Relaxed point defects in Zr3GaO (Cmcm)

Each is one defect in a periodic cell, named by the atoms that it adds and removes. Nearby atoms may have rearranged, and its site needn't be the most stable one. Unless it was free, the lattice is the bulk crystal's, which may come from another functional.

One interstitial Br atom (BrGa14O14Zr42), relaxed in r2SCAN with the lattice free:
71
Lattice="0 0.0001 8.6753 -12.3369 5.5437 0 24.5623 -22.4139 0.0001" pbc="T T T"
O 15.792 -16.762 0.027
O 10.503 -11.264 0.018
O 7.026 -11.189 0.028
O -0.013 -0.041 0.023
Zr 3.386 -7.058 0.336
Zr -10.521 4.09 0.435
Zr 17.569 -18.204 0.456
Zr 12.097 -12.822 0.508
Zr 8.66 -12.744 0.464
Zr 7.048 -7.124 0.455
Zr -1.685 -1.563 0.453
Ga 19.277 -19.754 2.168
Zr 12.226 -16.217 2.168
Zr 15.776 -16.13 2.168
Ga 10.312 -14.232 2.168
Ga 14.033 -14.037 2.168
Zr 10.532 -10.581 2.168
Zr 6.994 -10.476 2.168
Ga 5.138 -8.363 2.168
Ga 8.85 -8.42 2.168
Zr 1.783 -5.141 2.168
Zr 5.232 -5.087 2.168
Ga 0.087 -2.95 2.168
Zr -3.567 0.447 2.168
Ga -8.773 2.77 2.168
Zr 12.097 -12.822 3.828
Zr 17.569 -18.204 3.879
Zr 8.66 -12.744 3.871
Zr 7.048 -7.124 3.88
Zr -1.685 -1.563 3.882
Zr -10.521 4.09 3.901
Zr 3.386 -7.058 3.999
O 15.792 -16.762 4.309
O 10.503 -11.264 4.317
O 7.026 -11.189 4.307
O 1.39 -5.921 4.336
O -3.556 -0.119 4.346
O -0.013 -0.041 4.312
O 5.364 -5.617 4.361
Zr 22.669 -21.053 4.721
Zr 8.837 -9.765 4.735
Zr 3.892 -3.794 4.684
Zr 13.945 -15.387 4.783
Zr 5.236 -9.714 4.769
Zr 0.06 -4.227 4.8
Zr -5.252 1.45 4.81
Ga 21.034 -19.544 6.505
Zr 15.794 -17.377 6.505
Ga 11.927 -14.335 6.505
Zr 13.523 -12.348 6.505
Zr 10.468 -11.866 6.505
Zr 7.046 -11.704 6.505
Ga 7.139 -8.565 6.505
Ga 3.419 -8.549 6.505
Zr 5.542 -6.474 6.505
Br 3.23 -5.407 6.505
Ga -1.724 -2.877 6.505
Ga 1.814 -2.7 6.505
Zr -3.526 -0.788 6.505
Zr -0.029 -0.617 6.505
Ga -6.832 3.041 6.505
Zr 13.945 -15.387 8.227
Zr 5.236 -9.714 8.242
Zr 0.06 -4.227 8.211
Zr -5.252 1.45 8.201
Zr 22.669 -21.053 8.29
Zr 8.837 -9.765 8.275
Zr 3.892 -3.794 8.327
O 5.364 -5.617 8.649
O 1.39 -5.921 8.674
O -3.556 -0.119 8.664
